Relaxed structures from a DFT study of Pt on Rh's site at the 1/2⟨110⟩ 60° dislocation in Rh (Fm-3m)

They can include metastable forms and reference structures, such as a clean host or a free molecule. Learned potentials proposed many of the starting structures, and made any amorphous part.

The defect in the dipole's cell (PtRh629), relaxed in PBEsol with the first 426 atoms held:
630
Lattice="40.6923 0 -0.6684 1.2043 26.2167 0.6924 0 0 8.0214" pbc="T T T"
Rh 39.639 9.877 -0.299
Rh 22.783 5.244 -0.15
Rh 38.204 7.618 -0.202
Rh 35.098 9.699 -0.171
Rh 36.579 11.949 -0.233
Rh 33.828 0.95 -0.06
Rh 30.61 3.037 -0.112
Rh 35.337 3.162 -0.056
Rh 27.461 5.187 -0.125
Rh 32.133 5.243 -0.098
Rh 36.815 5.379 -0.078
Rh 24.398 7.395 -0.107
Rh 29.011 7.377 -0.102
Rh 19.806 7.525 -0.113
Rh 33.62 7.463 -0.122
Rh 25.966 9.565 -0.075
Rh 30.534 9.587 -0.102
Rh 21.406 9.667 -0.066
Rh 32.038 11.811 -0.119
Rh 38.6 1.124 0.007
Rh 40.088 3.338 0.003
Rh 2.021 7.829 0.24
Rh 0.868 5.543 0.703
Rh 36.815 22.917 0.705
Rh 38.303 25.131 0.701
Rh 2.701 1.299 0.774
Rh 40.088 20.876 0.786
Rh 41.566 23.092 0.764
Rh 7.524 1.367 0.937
Rh 4.237 3.482 0.891
Rh 40.325 14.306 0.942
Rh 38.699 18.637 0.91
Rh 12.33 1.321 1.006
Rh 9.119 3.534 1.036
Rh 40.47 7.722 1.049
Rh 38.845 12.043 1.031
Rh 37.264 16.377 1.008
Rh 13.991 3.427 1.091
Rh 5.761 5.64 1.101
Rh 37.373 9.78 1.11
Rh 35.793 14.118 1.095
Rh 25.124 5.201 1.198
Rh 29.797 5.202 1.227
Rh 20.435 5.313 1.179
Rh 34.471 5.305 1.249
Rh 15.682 5.508 1.171
Rh 10.679 5.668 1.161
Rh 22.096 7.448 1.227
Rh 26.704 7.371 1.234
Rh 31.317 7.41 1.23
Rh 35.918 7.533 1.186
Rh 17.535 7.624 1.223
Rh 13.092 7.872 1.235
Rh 32.817 9.634 1.207
Rh 34.31 11.87 1.167
Rh 36.211 1.033 1.312
Rh 32.972 3.09 1.255
Rh 37.709 3.246 1.306
Rh 39.172 5.462 1.281
Rh 8.712 7.89 1.279
Rh 23.683 9.601 1.267
Rh 28.251 9.561 1.252
Rh 19.139 9.757 1.275
Rh 14.644 9.988 1.295
Rh 10.167 10.113 1.344
Rh 16.198 12.118 1.341
Rh 4.257 7.856 1.431
Rh 5.706 10.07 1.444
Rh 7.198 12.293 1.428
Rh 11.697 12.292 1.371
Rh 13.247 14.443 1.402
Rh 8.709 14.504 1.432
Rh 14.805 16.59 1.442
Rh 2.382 25.305 1.436
Rh 2.685 12.212 1.54
Rh 4.172 14.444 1.496
Rh 1.112 16.556 1.548
Rh 5.676 16.668 1.478
Rh 10.244 16.691 1.451
Rh 2.59 18.792 1.498
Rh 7.199 18.879 1.478
Rh 11.812 18.861 1.483
Rh 4.077 21.012 1.474
Rh 13.427 21.012 1.526
Rh 8.749 21.069 1.501
Rh 5.6 23.218 1.488
Rh 7.151 25.407 1.544
Rh 1.209 9.975 1.613
Rh 15.054 23.141 1.586
Rh 10.326 23.24 1.551
Rh 11.919 25.398 1.622
Rh 35.906 25.035 1.999
Rh 0.304 1.219 2.051
Rh 1.797 3.434 2.077
Rh 37.731 20.793 2.1
Rh 39.194 23.009 2.075
Rh 40.692 25.222 2.07
Rh 5.11 1.342 2.204
Rh 40.986 18.722 2.196
Rh 9.931 1.367 2.315
Rh 6.673 3.512 2.323
Rh 3.327 5.594 2.303
Rh 41.111 12.137 2.288
Rh 39.531 16.474 2.272
Rh 36.434 18.532 2.334
Rh 14.732 1.227 2.363
Rh 16.392 3.313 2.441
Rh 11.568 3.517 2.406
Rh 39.639 9.877 2.374
Rh 36.579 11.949 2.441
Rh 38.059 14.212 2.351
Rh 22.783 5.244 2.524
Rh 27.461 5.187 2.549
Rh 18.073 5.403 2.511
Rh 13.223 5.612 2.504
Rh 8.193 5.663 2.482
Rh 38.204 7.618 2.472
Rh 35.098 9.699 2.502
Rh 33.828 0.95 2.613
Rh 30.61 3.037 2.562
Rh 35.337 3.162 2.617
Rh 32.133 5.243 2.576
Rh 36.815 5.379 2.596
Rh 24.398 7.395 2.567
Rh 29.011 7.377 2.572
Rh 19.806 7.525 2.561
Rh 33.62 7.463 2.552
Rh 15.296 7.746 2.563
Rh 10.905 7.923 2.589
Rh 25.966 9.565 2.599
Rh 30.534 9.587 2.572
Rh 21.406 9.667 2.608
Rh 16.886 9.868 2.619
Rh 32.038 11.811 2.554
Rh 38.6 1.124 2.681
Rh 40.088 3.338 2.677
Rh 6.492 7.859 2.666
Rh 7.936 10.096 2.723
Rh 12.404 10.082 2.652
Rh 18.446 12.002 2.666
Rh 13.949 12.223 2.691
Rh 9.446 12.31 2.731
Rh 15.511 14.36 2.73
Rh 4.946 12.263 2.812
Rh 6.442 14.485 2.795
Rh 10.978 14.492 2.751
Rh 3.393 16.621 2.843
Rh 7.96 16.694 2.798
Rh 12.528 16.655 2.783
Rh 4.893 18.845 2.82
Rh 14.114 18.809 2.823
Rh 9.506 18.885 2.816
Rh 1.739 20.95 2.801
Rh 6.413 21.054 2.822
Rh 3.238 23.165 2.794
Rh 4.764 25.371 2.82
Rh 2.021 7.829 2.913
Rh 3.464 10.04 2.855
Rh 1.901 14.385 2.884
Rh 11.086 21.055 2.852
Rh 7.963 23.243 2.859
Rh 12.687 23.206 2.908
Rh 9.538 25.418 2.928
Rh 14.3 25.339 2.979
Rh 2.701 1.299 3.447
Rh 0.868 5.543 3.376
Rh 36.815 22.917 3.379
Rh 41.566 23.092 3.438
Rh 38.303 25.131 3.375
Rh 40.088 20.876 3.459
Rh 7.524 1.367 3.611
Rh 4.237 3.482 3.565
Rh 40.325 14.306 3.616
Rh 38.699 18.637 3.584
Rh 12.33 1.321 3.679
Rh 9.119 3.534 3.71
Rh 40.47 7.722 3.722
Rh 38.845 12.043 3.705
Rh 37.264 16.377 3.682
Rh 13.991 3.427 3.765
Rh 15.682 5.508 3.845
Rh 5.761 5.64 3.775
Rh 10.679 5.668 3.835
Rh 37.373 9.78 3.784
Rh 34.31 11.87 3.84
Rh 35.793 14.118 3.769
Rh 32.972 3.09 3.929
Rh 25.124 5.201 3.871
Rh 29.797 5.202 3.901
Rh 20.435 5.313 3.852
Rh 34.471 5.305 3.923
Rh 22.096 7.448 3.901
Rh 26.704 7.371 3.908
Rh 31.317 7.41 3.904
Rh 35.918 7.533 3.86
Rh 17.535 7.624 3.897
Rh 13.092 7.872 3.909
Rh 23.683 9.601 3.941
Rh 28.251 9.561 3.926
Rh 32.817 9.634 3.881
Rh 19.139 9.757 3.949
Rh 36.211 1.033 3.985
Rh 37.709 3.246 3.98
Rh 39.172 5.462 3.955
Rh 8.712 7.89 3.953
Rh 14.644 9.988 3.969
Rh 10.167 10.113 4.018
Rh 16.198 12.118 4.015
Rh 11.697 12.292 4.044
Rh 4.257 7.856 4.105
Rh 5.706 10.07 4.117
Rh 7.198 12.293 4.102
Rh 13.247 14.443 4.076
Rh 8.709 14.504 4.106
Rh 14.805 16.59 4.116
Rh 10.244 16.691 4.125
Rh 4.077 21.012 4.148
Rh 2.382 25.305 4.11
Rh 2.685 12.212 4.213
Rh 4.172 14.444 4.17
Rh 1.112 16.556 4.222
Rh 5.676 16.668 4.152
Rh 2.59 18.792 4.172
Rh 7.199 18.879 4.152
Rh 11.812 18.861 4.156
Rh 13.427 21.012 4.2
Rh 8.749 21.069 4.175
Rh 5.6 23.218 4.161
Rh 10.326 23.24 4.225
Rh 7.151 25.407 4.217
Rh 1.209 9.975 4.286
Rh 15.054 23.141 4.26
Rh 11.919 25.398 4.295
Rh 0.304 1.219 4.725
Rh 39.194 23.009 4.749
Rh 35.906 25.035 4.672
Rh 40.692 25.222 4.744
Rh 1.797 3.434 4.751
Rh 37.731 20.793 4.774
Rh 5.11 1.342 4.877
Rh 39.531 16.474 4.946
Rh 40.986 18.722 4.87
Rh 14.732 1.227 5.036
Rh 9.931 1.367 4.989
Rh 6.672 3.512 4.996
Rh 3.327 5.594 4.977
Rh 39.639 9.877 5.048
Rh 41.111 12.137 4.962
Rh 38.059 14.212 5.025
Rh 36.434 18.532 5.008
Rh 16.392 3.313 5.115
Rh 11.568 3.517 5.079
Rh 38.204 7.618 5.146
Rh 36.579 11.949 5.114
Rh 30.61 3.037 5.236
Rh 22.783 5.244 5.198
Rh 27.461 5.187 5.223
Rh 32.133 5.243 5.25
Rh 18.073 5.403 5.184
Rh 13.223 5.612 5.177
Rh 8.193 5.663 5.156
Rh 24.398 7.395 5.241
Rh 29.011 7.377 5.246
Rh 19.806 7.525 5.234
Rh 33.62 7.463 5.226
Rh 15.296 7.746 5.237
Rh 30.534 9.587 5.246
Rh 35.098 9.699 5.176
Rh 32.038 11.811 5.228
Rh 33.828 0.95 5.287
Rh 35.337 3.162 5.291
Rh 40.088 3.338 5.35
Rh 36.815 5.379 5.27
Rh 6.492 7.859 5.34
Rh 10.905 7.923 5.263
Rh 25.966 9.565 5.272
Rh 21.406 9.667 5.282
Rh 16.886 9.868 5.293
Rh 12.404 10.082 5.325
Rh 18.446 12.002 5.34
Rh 38.6 1.124 5.354
Rh 7.936 10.096 5.397
Rh 13.949 12.223 5.365
Rh 9.446 12.31 5.404
Rh 15.511 14.36 5.403
Rh 10.978 14.492 5.425
Rh 3.464 10.04 5.529
Rh 4.946 12.263 5.486
Rh 6.442 14.485 5.469
Rh 3.393 16.621 5.517
Rh 7.96 16.694 5.472
Rh 12.528 16.655 5.456
Rh 4.893 18.845 5.494
Rh 14.114 18.809 5.497
Rh 9.506 18.885 5.49
Rh 1.739 20.95 5.475
Rh 6.413 21.054 5.496
Rh 11.086 21.055 5.526
Rh 3.238 23.165 5.468
Rh 7.963 23.243 5.533
Rh 4.764 25.371 5.494
Rh 2.021 7.829 5.587
Rh 1.901 14.385 5.557
Rh 12.687 23.206 5.582
Rh 9.538 25.418 5.602
Rh 14.3 25.339 5.653
Rh 0.868 5.543 6.05
Rh 38.303 25.131 6.049
Rh 2.701 1.299 6.121
Rh 40.088 20.876 6.133
Rh 36.815 22.917 6.052
Rh 41.566 23.092 6.112
Rh 4.237 3.482 6.239
Rh 7.524 1.367 6.284
Rh 40.325 14.306 6.29
Rh 38.699 18.637 6.258
Rh 12.33 1.321 6.353
Rh 13.991 3.427 6.438
Rh 9.119 3.534 6.383
Rh 5.761 5.64 6.449
Rh 40.47 7.722 6.396
Rh 38.845 12.043 6.378
Rh 35.793 14.118 6.442
Rh 37.264 16.377 6.356
Rh 25.124 5.201 6.545
Rh 20.435 5.313 6.526
Rh 15.682 5.508 6.518
Rh 10.679 5.668 6.509
Rh 35.918 7.533 6.533
Rh 37.373 9.78 6.457
Rh 34.31 11.87 6.514
Rh 32.972 3.09 6.603
Rh 29.797 5.202 6.575
Rh 34.471 5.305 6.596
Rh 39.172 5.462 6.629
Rh 22.096 7.448 6.574
Rh 26.704 7.371 6.581
Rh 31.317 7.41 6.577
Rh 17.535 7.624 6.571
Rh 8.712 7.89 6.627
Rh 13.092 7.872 6.583
Rh 23.683 9.601 6.614
Rh 28.251 9.561 6.599
Rh 32.817 9.634 6.554
Rh 19.139 9.757 6.622
Rh 14.644 9.988 6.643
Rh 36.211 1.033 6.659
Rh 37.709 3.246 6.654
Rh 10.167 10.113 6.691
Rh 16.198 12.118 6.689
Rh 11.697 12.292 6.718
Rh 4.257 7.856 6.778
Rh 5.706 10.071 6.791
Rh 7.198 12.293 6.775
Rh 4.172 14.444 6.843
Rh 13.247 14.443 6.75
Rh 8.709 14.504 6.78
Rh 14.805 16.59 6.79
Rh 5.676 16.668 6.826
Rh 10.244 16.691 6.799
Rh 2.59 18.792 6.846
Rh 7.199 18.879 6.826
Rh 11.812 18.861 6.83
Rh 4.077 21.012 6.821
Rh 8.749 21.069 6.848
Rh 5.6 23.218 6.835
Rh 2.382 25.305 6.784
Rh 2.685 12.212 6.887
Rh 1.112 16.556 6.895
Rh 13.427 21.012 6.874
Rh 15.054 23.141 6.934
Rh 10.326 23.24 6.898
Rh 7.151 25.407 6.891
Rh 1.209 9.975 6.96
Rh 11.919 25.398 6.969
Rh 35.906 25.035 7.346
Rh 0.304 1.219 7.398
Rh 1.797 3.434 7.424
Rh 37.731 20.793 7.447
Rh 39.194 23.009 7.422
Rh 40.692 25.222 7.417
Rh 40.986 18.722 7.544
Rh 5.11 1.342 7.551
Rh 41.111 12.137 7.635
Rh 39.531 16.474 7.62
Rh 14.732 1.227 7.71
Rh 9.931 1.367 7.662
Rh 6.672 3.512 7.67
Rh 3.327 5.594 7.651
Rh 38.059 14.212 7.698
Rh 36.434 18.532 7.681
Rh 16.392 3.313 7.788
Rh 11.568 3.517 7.753
Rh 8.193 5.663 7.829
Rh 18.073 5.403 7.858
Rh 13.223 5.612 7.851
Rh 15.296 7.746 7.911
Rh 10.905 7.924 7.936
Rh 6.492 7.859 8.014
Rh 16.886 9.868 7.967
Rh 12.404 10.082 7.999
Rh 18.446 12.002 8.014
Rh 13.949 12.223 8.038
Rh 7.936 10.096 8.07
Rh 9.446 12.31 8.078
Rh 15.511 14.36 8.078
Rh 6.442 14.485 8.143
Rh 10.978 14.492 8.1
Rh 7.96 16.694 8.146
Rh 12.528 16.655 8.131
Rh 1.739 20.95 8.149
Rh 3.238 23.165 8.142
Rh 3.464 10.04 8.202
Rh 4.946 12.263 8.16
Rh 1.901 14.385 8.232
Rh 3.393 16.621 8.191
Rh 4.893 18.845 8.168
Rh 14.114 18.809 8.171
Rh 9.506 18.885 8.164
Rh 6.413 21.054 8.171
Rh 11.086 21.055 8.2
Rh 7.963 23.243 8.207
Rh 4.764 25.371 8.168
Rh 12.687 23.206 8.256
Rh 14.3 25.339 8.327
Rh 9.538 25.418 8.276
Rh 19.521 1.012 -0.283
Rh 29.056 0.847 -0.169
Rh 24.288 0.859 -0.246
Rh 25.884 3.016 -0.175
Rh 21.155 3.117 -0.211
Rh 33.527 14.041 -0.163
Rh 27.503 11.749 -0.056
Rh 29.016 13.958 -0.051
Rh 22.964 11.813 -0.027
Rh 24.515 13.961 0.006
Rh 26.049 16.133 0.034
Rh 23.132 18.387 0.14
Rh 27.511 18.354 0.096
Pt 25.491 20.59 0.213
Rh 30.449 20.613 0.274
Rh 27.105 22.733 0.343
Rh 22.209 22.837 0.283
Rh 23.873 24.94 0.369
Rh 28.683 24.888 0.439
Rh 31.972 22.773 0.482
Rh 33.509 24.955 0.602
Rh 35.342 20.712 0.672
Rh 17.129 1.118 1.04
Rh 26.671 0.837 1.121
Rh 21.907 0.92 1.07
Rh 23.522 3.05 1.141
Rh 18.779 3.208 1.114
Rh 34.192 18.426 1.138
Rh 31.445 0.884 1.229
Rh 28.247 3.012 1.19
Rh 31.267 13.99 1.238
Rh 32.749 16.214 1.196
Rh 25.234 11.762 1.298
Rh 29.77 11.769 1.255
Rh 20.7 11.897 1.32
Rh 26.767 13.939 1.32
Rh 28.28 16.153 1.328
Rh 22.263 14.033 1.359
Rh 17.766 14.255 1.383
Rh 23.809 16.17 1.399
Rh 19.328 16.391 1.431
Rh 29.725 18.392 1.383
Rh 25.32 18.307 1.465
Rh 20.923 18.515 1.486
Rh 16.406 18.731 1.489
Rh 22.943 20.646 1.548
Rh 18.131 20.854 1.54
Rh 28.023 20.588 1.572
Rh 19.811 22.947 1.609
Rh 32.881 20.661 1.742
Rh 29.538 22.745 1.728
Rh 24.625 22.753 1.651
Rh 26.275 24.889 1.736
Rh 21.472 25.034 1.687
Rh 16.685 25.248 1.658
Rh 31.099 24.914 1.845
Rh 34.412 22.82 1.972
Rh 24.289 0.859 2.428
Rh 19.521 1.012 2.39
Rh 35.004 16.279 2.438
Rh 29.057 0.848 2.505
Rh 25.884 3.015 2.498
Rh 21.155 3.118 2.463
Rh 33.527 14.042 2.511
Rh 27.503 11.748 2.618
Rh 22.964 11.813 2.647
Rh 29.016 13.958 2.623
Rh 30.509 16.182 2.608
Rh 31.957 18.399 2.62
Rh 24.515 13.961 2.68
Rh 20.015 14.14 2.709
Rh 26.049 16.133 2.708
Rh 21.571 16.271 2.755
Rh 17.074 16.499 2.775
Rh 23.129 18.387 2.814
Rh 27.509 18.358 2.772
Rh 18.68 18.633 2.826
Rh 25.514 20.588 2.903
Rh 30.444 20.614 2.946
Rh 20.519 20.752 2.879
Rh 15.772 20.943 2.871
Rh 17.427 23.051 2.935
Rh 27.086 22.72 3.015
Rh 22.209 22.835 2.959
Rh 23.875 24.937 3.042
Rh 19.076 25.143 3.009
Rh 28.683 24.888 3.113
Rh 31.969 22.773 3.156
Rh 35.342 20.712 3.346
Rh 33.508 24.955 3.276
Rh 21.908 0.92 3.743
Rh 17.129 1.118 3.714
Rh 26.671 0.837 3.795
Rh 23.522 3.051 3.815
Rh 18.779 3.207 3.788
Rh 34.191 18.426 3.812
Rh 31.445 0.884 3.903
Rh 28.247 3.012 3.864
Rh 29.77 11.769 3.928
Rh 31.267 13.99 3.912
Rh 32.749 16.214 3.87
Rh 25.234 11.762 3.972
Rh 20.7 11.897 3.994
Rh 26.767 13.94 3.994
Rh 22.263 14.034 4.033
Rh 28.28 16.153 4.002
Rh 17.766 14.255 4.057
Rh 23.81 16.172 4.073
Rh 19.328 16.39 4.104
Rh 25.317 18.322 4.132
Rh 29.724 18.393 4.057
Rh 20.922 18.514 4.159
Rh 16.407 18.732 4.163
Rh 22.97 20.648 4.218
Rh 28.009 20.589 4.243
Rh 18.134 20.854 4.213
Rh 24.633 22.742 4.317
Rh 19.812 22.947 4.282
Rh 16.685 25.248 4.332
Rh 32.876 20.66 4.414
Rh 29.533 22.741 4.401
Rh 26.277 24.888 4.409
Rh 21.472 25.036 4.359
Rh 31.097 24.912 4.519
Rh 34.411 22.819 4.646
Rh 24.289 0.86 5.101
Rh 19.521 1.012 5.064
Rh 21.155 3.117 5.137
Rh 35.003 16.279 5.112
Rh 29.057 0.848 5.179
Rh 25.884 3.016 5.172
Rh 33.527 14.041 5.185
Rh 27.503 11.748 5.292
Rh 22.964 11.813 5.321
Rh 29.016 13.958 5.297
Rh 30.509 16.182 5.281
Rh 31.957 18.398 5.294
Rh 24.515 13.962 5.354
Rh 20.015 14.14 5.383
Rh 26.049 16.135 5.381
Rh 21.571 16.271 5.429
Rh 17.074 16.5 5.449
Rh 27.509 18.357 5.443
Rh 23.129 18.387 5.487
Rh 18.68 18.634 5.5
Rh 25.511 20.582 5.545
Rh 15.773 20.943 5.545
Rh 30.444 20.613 5.623
Rh 20.519 20.752 5.553
Rh 22.21 22.837 5.63
Rh 17.427 23.051 5.609
Rh 27.083 22.717 5.69
Rh 23.875 24.939 5.716
Rh 19.076 25.143 5.682
Rh 31.971 22.773 5.83
Rh 28.682 24.887 5.786
Rh 33.508 24.955 5.949
Rh 35.343 20.712 6.02
Rh 21.907 0.921 6.417
Rh 17.129 1.118 6.388
Rh 26.67 0.837 6.469
Rh 28.247 3.012 6.538
Rh 23.522 3.05 6.489
Rh 18.779 3.208 6.462
Rh 32.749 16.214 6.543
Rh 34.192 18.426 6.485
Rh 31.445 0.884 6.577
Rh 25.234 11.762 6.646
Rh 29.77 11.769 6.602
Rh 31.267 13.99 6.586
Rh 20.7 11.897 6.668
Rh 26.767 13.94 6.668
Rh 22.263 14.034 6.707
Rh 17.766 14.255 6.731
Rh 23.81 16.171 6.746
Rh 28.279 16.153 6.676
Rh 29.725 18.39 6.73
Rh 19.328 16.391 6.778
Rh 25.319 18.313 6.801
Rh 20.923 18.515 6.834
Rh 16.406 18.731 6.837
Rh 22.941 20.645 6.889
Rh 28.023 20.586 6.913
Rh 18.131 20.854 6.886
Rh 24.621 22.757 6.981
Rh 19.812 22.948 6.956
Rh 21.472 25.035 7.033
Rh 16.685 25.248 7.006
Rh 32.882 20.66 7.089
Rh 29.537 22.743 7.074
Rh 26.274 24.888 7.083
Rh 31.099 24.913 7.193
Rh 34.413 22.82 7.32
Rh 35.003 16.279 7.786
Rh 30.509 16.181 7.955
Rh 31.957 18.398 7.967
Rh 20.015 14.141 8.057
Rh 21.571 16.271 8.103
Rh 17.074 16.5 8.123
Rh 18.679 18.634 8.174
Rh 20.51 20.752 8.226
Rh 15.773 20.943 8.219
Rh 17.427 23.051 8.283
Rh 19.076 25.142 8.356
